Relaxed structures from a DFT study of an N vacancy near the interface of SiO2 on Si3N4

They can include metastable forms and reference structures, such as a clean host or a free molecule. Learned potentials proposed many of the starting structures, and made any amorphous part.

A periodic cell (H22N161O150Si194, charge -3), relaxed in HSE06:
527
Lattice="11.3 11.3 0 -11.3 11.3 0 0.0291 0.0511 25.4063" pbc="T T T"
Si 1.048 7.949 0.035
O -5 10.111 0.109
O 6.32 10.164 0.126
Si -4.425 8.598 0.236
Si 6.869 8.636 0.226
Si -8.072 9.69 0.295
Si 3.211 9.733 0.338
O -0.788 10.575 0.331
O 10.497 10.58 0.316
O -2.278 17.193 0.345
N 1.782 17.751 0.348
O -2.281 5.908 0.368
N 1.801 6.502 0.42
N -0.586 19.158 0.43
N -0.586 7.869 0.45
Si -1.666 2.257 0.7
Si -1.65 13.533 0.704
O 5.017 5.929 0.764
N -7.104 8.325 0.799
N 4.221 8.392 0.796
O 5.009 17.188 0.781
O -0.221 2.959 0.932
N 1.687 9.261 0.937
O -0.2 14.24 0.931
N 1.685 20.545 0.866
Si 1.156 2.045 1.067
N -7.51 11.104 1.054
N 3.782 11.157 1.092
Si 1.165 13.314 1.072
Si -5.176 16.089 1.072
Si 6.153 16.08 1.097
N -2.996 3.101 1.305
Si -5.776 10.895 1.256
Si 5.514 10.92 1.274
N -2.979 14.384 1.286
Si 3.49 15.128 1.343
Si 3.459 3.875 1.401
Si -1.276 6.612 1.44
Si -1.295 17.905 1.418
N -5.017 12.329 1.563
N 6.272 12.348 1.614
O 2.55 2.562 1.685
O 2.566 13.837 1.687
N -6.213 14.812 1.697
N 5.099 14.809 1.737
N -4.657 7.927 1.811
N 6.658 7.968 1.8
N -2.025 12.154 1.827
N 9.263 12.167 1.811
Si -0.661 11.109 1.899
Si 10.628 11.133 1.877
N -0.085 5.521 2.021
N -0.101 16.797 2.011
Si 1.517 17.42 1.976
Si 1.533 6.184 2.072
Si -3.52 12.884 2.061
Si 7.78 12.899 2.081
N 0.677 0.884 2.193
N 0.679 12.183 2.224
N 2.713 16.256 2.343
N 2.708 5.012 2.402
N -4.173 5.273 2.442
Si -6.249 8.381 2.356
Si 5.071 8.421 2.362
N -4.174 16.571 2.4
Si 1.311 20.485 2.571
Si 1.329 9.148 2.654
Si -5.788 13.443 2.68
Si 5.528 13.45 2.738
Si -3.244 3.888 2.829
N -6.071 10.018 2.758
N 5.231 10.068 2.781
Si -7.528 10.967 2.847
Si -3.27 15.178 2.799
N -0.308 21.069 2.836
N -2.138 7.111 2.918
N -0.299 9.761 2.872
Si 3.775 11.02 2.895
Si -3.911 18.212 2.946
N -2.15 18.396 2.892
H -1.022 20.357 2.945
Si -3.88 6.913 2.966
H -1.017 9.062 3.018
N 1.473 18.834 3.069
N 1.525 7.531 3.214
N -4.231 13.823 3.385
N 7.085 13.838 3.421
Si -0.295 4.635 3.491
H 3.446 7.289 3.522
N -8.895 10.15 3.506
N 2.4 10.203 3.517
N -6.967 12.48 3.531
Si -0.338 15.918 3.477
H 3.62 18.184 3.468
N 4.441 7.459 3.608
N 4.318 12.566 3.645
N 0.891 3.432 3.746
N -6.882 7.465 3.673
N 0.863 14.722 3.743
N -1.825 15.14 3.75
Si 0.711 1.712 3.813
N -1.796 3.842 3.756
Si 0.698 12.989 3.842
Si 2.406 4.29 3.92
Si 2.368 15.53 3.856
H -1.553 1.913 4.134
H -1.578 13.175 4.131
N -0.834 1.267 4.424
N 6.806 7.364 4.535
N -0.843 12.565 4.454
Si -1.662 18.018 4.544
Si -1.597 6.715 4.564
N -4.47 7.374 4.574
N -0.147 17.306 4.647
N -0.118 5.969 4.653
N -7.693 14.774 4.715
N 2.405 16.961 4.73
Si 1.34 18.22 4.723
N -9.331 12.43 4.834
N 1.954 12.448 4.904
Si -7.756 13.141 4.94
N 2.429 5.556 4.989
N 3.424 14.82 4.997
N -2.845 5.561 5.131
Si 1.429 6.885 5.096
Si 5.192 7.187 5.133
Si -9.383 10.725 5.097
Si 1.902 10.719 5.102
Si 3.522 13.153 5.12
N -2.868 16.857 5.118
Si -6.051 7.201 5.154
H 7.429 13.781 5.208
H -3.924 13.75 5.254
Si -2.241 4.032 5.478
Si -2.308 15.312 5.474
N 0.33 10.401 5.679
N 0.343 21.715 5.661
Si -1.029 11.601 5.8
Si 10.288 11.605 5.769
N -2.062 19.094 5.828
Si -3.501 6.86 5.921
N -2.033 7.799 5.856
Si -3.557 18.157 5.9
N 4.931 5.665 5.972
N -3.262 14.001 5.992
N 8.072 14.027 5.967
Si 3.31 16.289 5.956
N 4.87 16.96 6.008
Si 3.461 4.715 6.144
N 3.061 10.148 6.225
N 1.874 19.011 6.196
N -8.2 10.184 6.258
N -2.4 10.7 6.312
N 8.92 10.679 6.267
H -0.381 4.939 6.385
H -0.474 16.299 6.352
N -6.231 8.273 6.536
N 5.173 8.318 6.52
Si 3.417 8.411 6.478
H -5.743 10.664 6.537
H 5.534 10.678 6.473
N -7.118 12.857 6.516
N -1.129 15.585 6.641
N -1.093 4.277 6.676
N 4.166 12.827 6.695
Si -7.931 8.56 6.786
Si -2.014 9.102 6.92
Si -2.019 20.38 6.898
Si 4.241 11.104 6.993
Si -7.004 11.227 7.018
N -0.575 0.844 7.306
N -0.545 12.146 7.318
N -4.302 6.561 7.389
Si 0.372 10.629 7.387
N 2.29 16.48 7.37
Si -5.492 16.602 7.406
Si 5.795 16.575 7.423
N -4.262 17.879 7.415
Si 0.357 21.939 7.367
N 2.239 5.107 7.498
Si -6.929 14.334 7.502
Si 1.608 6.685 7.628
Si -3.881 13.808 7.607
Si 7.474 13.793 7.551
N 6.063 14.848 7.645
Si 7.979 10.899 7.742
N -5.216 14.884 7.702
Si 1.846 18.11 7.728
Si -4.975 8.146 7.842
Si 6.325 8.153 7.826
N -3.611 9.167 7.754
N 7.715 9.171 7.774
Si -3.373 10.92 7.799
N 6.793 12.179 7.913
N -0.535 20.581 7.939
N 3.003 7.676 8.042
N -0.511 9.268 7.961
N -4.532 12.22 8.022
Si 4.679 13.846 8.08
N -9.69 11.499 8.154
N 1.634 11.501 8.166
Si -1.045 15.088 8.235
N 0.598 3.114 8.34
Si -1.013 3.766 8.27
N 0.596 14.459 8.264
N 3.175 19.013 8.312
Si 0.507 1.466 8.439
Si 0.541 12.793 8.415
N -2.378 2.712 8.51
N -2.359 14.018 8.512
Si 1.962 15.368 8.622
Si 2.01 3.983 8.727
N 4.2 10.873 8.723
N 4.864 5.612 8.785
N -7.112 11.037 8.751
N 4.898 16.847 8.837
N -7.939 14.271 8.944
N 3.272 14.395 8.88
N 0.61 18.268 8.936
N 0.565 6.931 9.047
N -2.384 11.157 9.186
N 8.859 11.171 9.187
Si 5.657 11.683 9.226
Si 4.136 7.064 9.274
Si 0.261 8.582 9.323
Si 0.261 19.925 9.289
N 5.489 8.197 9.394
Si 2.598 10.96 9.45
Si -5.682 11.838 9.422
Si 4.298 18.325 9.424
N -5.689 8.146 9.45
Si -8.72 11.045 9.47
N -1.081 4.803 9.629
Si -1.886 12.761 9.576
Si 9.379 12.765 9.595
N -1.065 16.174 9.566
H 5.26 16.281 9.593
H -6.108 16.367 9.57
N 5.104 13.176 9.711
N 1.718 9.534 9.896
N 1.702 20.87 9.875
N -0.263 1.226 9.985
H -2 4.99 9.998
N -0.201 12.587 9.975
H -1.932 16.184 10.081
Si 0.24 5.697 10.243
N -4.781 10.598 10.231
N 1.712 16.136 10.157
Si 0.256 17.054 10.182
N 1.655 4.733 10.257
N 6.445 10.649 10.29
Si 3.567 13.6 10.408
N -6.093 12.992 10.483
Si -7.624 13.562 10.517
Si -3.24 11.168 10.659
Si 8.029 11.172 10.664
N -8.967 12.33 10.706
N 2.412 12.303 10.682
Si 5.807 9.136 10.789
Si -5.417 9.153 10.816
N 3.74 6.545 10.933
N -0.398 8.715 10.913
N -0.392 19.984 10.876
H -2.49 7.06 11.022
N -2.846 12.866 10.971
N 8.403 12.87 10.989
N 3.86 17.802 11.021
H -2.498 18.341 11.024
Si 2.928 16.332 11.339
Si 0.646 0.868 11.364
Si 2.886 5.031 11.378
Si 0.655 12.179 11.371
Si 1.163 9.235 11.483
Si 1.169 20.528 11.459
N 3.669 14.786 11.707
Si -1.321 18.843 11.744
Si -1.319 7.553 11.764
N -7.693 14.817 11.784
N -0.126 17.559 11.825
N -0.147 6.259 11.873
O -4.271 8.732 11.936
O 6.993 8.735 11.884
N -6.825 9.182 11.893
N 4.431 9.19 11.889
N 8.68 10.741 12.22
N -2.595 10.755 12.235
Si 3.722 7.643 12.256
Si -7.533 7.655 12.295
N -10.397 10.67 12.291
N 0.937 10.703 12.288
N 2.042 19.329 12.402
N 2.015 8.062 12.452
Si -2.227 12.468 12.479
Si 9.068 12.454 12.485
N -0.537 1.592 12.603
N -0.522 12.907 12.596
O 2.249 5.495 12.824
O 2.235 16.727 12.77
O -5.672 16.034 12.917
O 5.61 16.041 12.934
Si 1.157 17.928 12.917
Si 1.131 6.651 12.955
Si -3.873 9.944 12.986
Si 7.398 9.924 12.959
N -5.213 11.069 13.036
N 6.063 11.062 13.02
Si 4.526 14.84 13.243
N -1.695 8.181 13.316
Si 4.586 10.24 13.289
Si -6.693 10.258 13.282
Si -6.778 14.849 13.252
N -1.683 19.476 13.296
H -1.183 9.042 13.469
O -8.05 11.114 13.512
O 3.251 11.131 13.536
H -1.155 20.327 13.457
O 5.405 13.548 13.597
N -6.638 7.061 13.738
N 4.668 7.059 13.695
O -3.262 12.947 13.663
O 8.032 12.917 13.68
O -5.905 13.573 13.685
Si -9.612 10.752 13.786
Si 1.688 10.762 13.805
Si -5.29 5.972 13.904
O -3.838 6.748 13.903
Si 6.497 12.436 13.943
Si -4.799 12.462 13.94
Si -5.281 17.269 13.869
O -3.828 18.053 13.862
Si 0.111 1.894 14.125
Si 0.105 13.2 14.126
O 1.176 3.098 14.203
O 1.172 14.404 14.199
O 0.791 6.915 14.535
Si -2.889 7.954 14.51
O 0.835 18.187 14.502
Si -2.886 19.25 14.485
O 3.598 3.775 14.639
N -3.734 9.445 14.643
N 7.55 9.434 14.615
O -10.368 11.886 14.623
O 0.925 11.898 14.632
O 3.594 15.041 14.608
O 1.482 9.469 14.724
O 1.497 20.744 14.69
N 4.833 9.542 14.875
N -6.456 9.557 14.878
O -1.041 2.175 15.206
Si -6.782 7.933 15.22
Si 4.51 7.908 15.187
O -1.049 13.481 15.203
O -5.115 5.171 15.318
O -5.087 16.48 15.289
Si 2.246 3.311 15.412
Si 2.239 14.603 15.41
Si 1.53 19.329 15.438
Si 1.521 8.04 15.454
O -4.892 11.837 15.461
O 6.376 11.821 15.458
Si -5.018 10.204 15.602
Si 6.27 10.18 15.598
O 3.043 7.624 15.779
O 3.05 18.936 15.807
O -2.189 19.07 15.935
O -2.19 7.767 15.958
O -5.684 7.407 16.326
O 5.611 7.4 16.3
O -8.879 13.195 16.252
O 2.422 13.195 16.252
O 1.519 4.373 16.463
O 1.523 15.676 16.454
Si -4.981 5.982 16.701
Si -4.976 17.28 16.677
Si -1.047 1.99 16.798
O -0.818 5.787 16.84
Si -1.057 13.298 16.795
O -0.808 17.101 16.827
O 0.852 8.233 16.907
O 0.835 19.533 16.878
Si -2.012 6.796 17.229
O -5.154 9.972 17.223
O 6.158 9.959 17.219
O -2.541 12.846 17.169
O 8.766 12.839 17.166
Si -2.012 18.105 17.213
O 0.094 0.964 17.275
O -3.492 6.114 17.334
O 0.09 12.282 17.28
O -3.49 17.423 17.319
Si 0.205 4.668 17.401
Si -9.599 12.203 17.363
Si 1.695 12.208 17.368
Si 0.203 15.974 17.39
O -0.717 3.362 17.548
O -9.323 10.578 17.484
O 1.966 10.588 17.495
O -0.728 14.677 17.532
O -5.823 16.417 17.709
O 5.474 16.427 17.741
Si 1.226 9.261 18.11
Si 1.233 20.549 18.087
O -6.611 14.097 18.392
O 4.698 14.088 18.376
Si -3.324 13.084 18.547
Si 7.985 13.082 18.544
Si -5.461 10.768 18.601
Si 5.85 10.762 18.595
O -4.019 14.547 18.59
O 7.288 14.544 18.581
O -1.647 18.824 18.635
O -1.646 7.514 18.652
O -0.206 9.697 18.738
O 4.397 11.458 18.75
O -4.457 11.996 18.706
O 6.849 11.994 18.696
O -9.029 12.866 18.732
O 2.28 12.871 18.73
Si -5.49 15.219 18.72
Si 5.815 15.208 18.725
O -0.191 20.993 18.727
O -6.91 11.467 18.767
O 0.587 5.1 18.896
O 0.589 16.391 18.888
Si -7.468 12.944 19.139
Si 3.843 12.935 19.126
O 2.102 8.432 19.221
O 2.106 19.693 19.184
Si -1.323 8.842 19.542
Si -1.315 20.147 19.529
O -2.253 12.792 19.713
O 9.054 12.797 19.712
O -2.739 9.575 19.769
O 8.574 9.589 19.761
O -5.261 9.832 19.917
O 6.052 9.836 19.917
O -5.546 15.957 20.147
O 3.837 6.586 20.209
O 5.754 15.915 20.168
O 3.843 17.847 20.199
Si 0.74 4.977 20.496
Si 2.505 7.485 20.496
Si 0.744 16.255 20.487
Si 2.511 18.755 20.464
O 1.848 3.822 20.721
O -7.386 13.408 20.683
O 3.933 13.396 20.67
O 1.853 15.1 20.705
Si -3.932 9.831 20.85
Si 7.384 9.841 20.846
O 1.313 6.447 20.917
O 1.32 17.725 20.907
O -0.696 20.035 21.037
Si 4.848 5.631 21.065
O -0.707 8.733 21.05
Si 4.847 16.899 21.073
Si -2.331 12.275 21.243
Si 8.986 12.284 21.244
O -0.643 4.549 21.281
O -0.634 15.822 21.277
Si 3.139 3.257 21.513
O -3.637 11.312 21.492
O 7.679 11.322 21.49
Si 3.137 14.528 21.503
O -1.065 11.343 21.601
O 10.252 11.347 21.598
O 2.88 19.727 21.713
O 2.868 8.447 21.755
O 4.015 4.55 21.937
O 4.003 15.824 21.947
O -2.31 2.398 22.035
O -5.498 6.518 21.966
O 5.802 6.548 21.959
O -4.036 8.692 21.995
O 7.287 8.704 21.991
O -2.328 13.69 22.033
Si -0.47 9.94 22.142
Si -0.452 21.24 22.129
O 1.128 21.532 22.347
O 1.107 10.243 22.365
Si -1.241 3.554 22.462
Si -1.249 14.836 22.458
O 2.658 13.746 22.804
O -8.625 13.802 22.834
Si -4.482 7.383 22.872
Si 6.817 7.404 22.872
O 0.014 2.705 22.988
Si 2.171 9.2 23
O -0.006 13.971 22.995
Si 2.187 20.472 22.96
O -3.202 6.47 23.271
O -3.213 17.774 23.268
O -1.176 9.455 23.502
O -1.149 20.75 23.489
Si 1.421 2.978 23.706
O -1.963 4.33 23.685
Si 1.413 14.225 23.689
O -1.969 15.627 23.669
O 1.461 15.902 23.741
O 1.448 4.653 23.777
O 1.261 8.156 23.839
O 1.271 19.42 23.789
O 3.65 6.556 24.028
O -8.074 9.787 24.045
O 3.675 17.813 24.009
O 3.189 9.85 24.086
Si -2.953 5.362 24.449
N -5.185 7.756 24.382
N 6.105 7.799 24.37
Si -2.968 16.653 24.433
Si 2.536 16.784 24.595
Si 2.516 5.534 24.652
H -1.739 13.107 24.734
H 9.531 13.14 24.728
O 1.503 1.905 24.91
O 1.518 13.175 24.914
O -4.36 4.755 25.024
O -4.372 16.048 25.005
Si -6.586 7.13 25.131
Si 4.704 7.177 25.132
Si -1.336 9.258 25.1
Si -1.338 20.56 25.084
O 3.315 4.266 25.248
O 3.344 15.516 25.196
O -2.86 8.875 25.328
O 8.437 8.882 25.295
Si 1.069 19.273 25.386
